Relaxed crystal structures

Li3Ga4 (P-4m2), relaxed in r2SCAN:
{"group": "P-4m2", "cell": {"a": 4.255, "c": 6.167}, "sites": [["Ga", "1a", 0, 0, 0], ["Ga", "1c", 0.5, 0.5, 0.5], ["Ga", "2g", 0, 0.5, 0.236], ["Li", "1d", 0, 0, 0.5], ["Li", "2g", 0, 0.5, 0.7763]]}

Li2Ga3 (I41/amd), relaxed in r2SCAN:
{"group": "I4_1/amd", "origin": 1, "cell": {"a": 4.258, "c": 18.187}, "sites": [["Ga", "4a", 0, 0, 0], ["Ga", "8e", 0, 0, 0.329], ["Li", "8e", 0, 0, 0.1719]]}

Li2Ga7 (C2/m), relaxed in r2SCAN:
{"group": "C2/m", "cell": {"a": 14.506, "b": 8.379, "c": 7.398, "beta": 130.99}, "sites": [["Ga", "4i", 0.9907, 0, 0.6592], ["Ga", "8j", 0.8305, 0.1581, 0.6533], ["Ga", "4i", 0.202, 0, 0.0934], ["Ga", "8j", 0.948, 0.2664, 0.0909], ["Ga", "4i", 0.4231, 0, 0.265], ["Li", "8j", 0.6749, 0.2923, 0.7328]]}

Li3ZnGa6 (R-3m), relaxed in r2SCAN:
{"group": "R-3m", "cell": {"a": 8.484, "c": 16.679}, "sites": [["Ga", "18h", 0.1046, -0.1046, 0.8856], ["Ga", "18h", 0.1744, -0.1744, 0.0309], ["Zn", "6c", 0, 0, 0.4209], ["Li", "18h", -0.1891, 0.1891, 0.5747]]}

Li3Ga14 (R3m), relaxed in r2SCAN:
{"group": "R3m", "cell": {"a": 8.342, "c": 16.741}, "sites": [["Ga", "9b", 0.1046, -0.1046, 0.885], ["Ga", "9b", -0.1065, 0.1065, 0.117], ["Ga", "9b", 0.1729, -0.1729, 0.0335], ["Ga", "9b", -0.1723, 0.1723, 0.9728], ["Ga", "3a", 0, 0, 0.4245], ["Ga", "3a", 0, 0, 0.5792], ["Li", "9b", -0.1975, 0.1975, 0.5864]]}
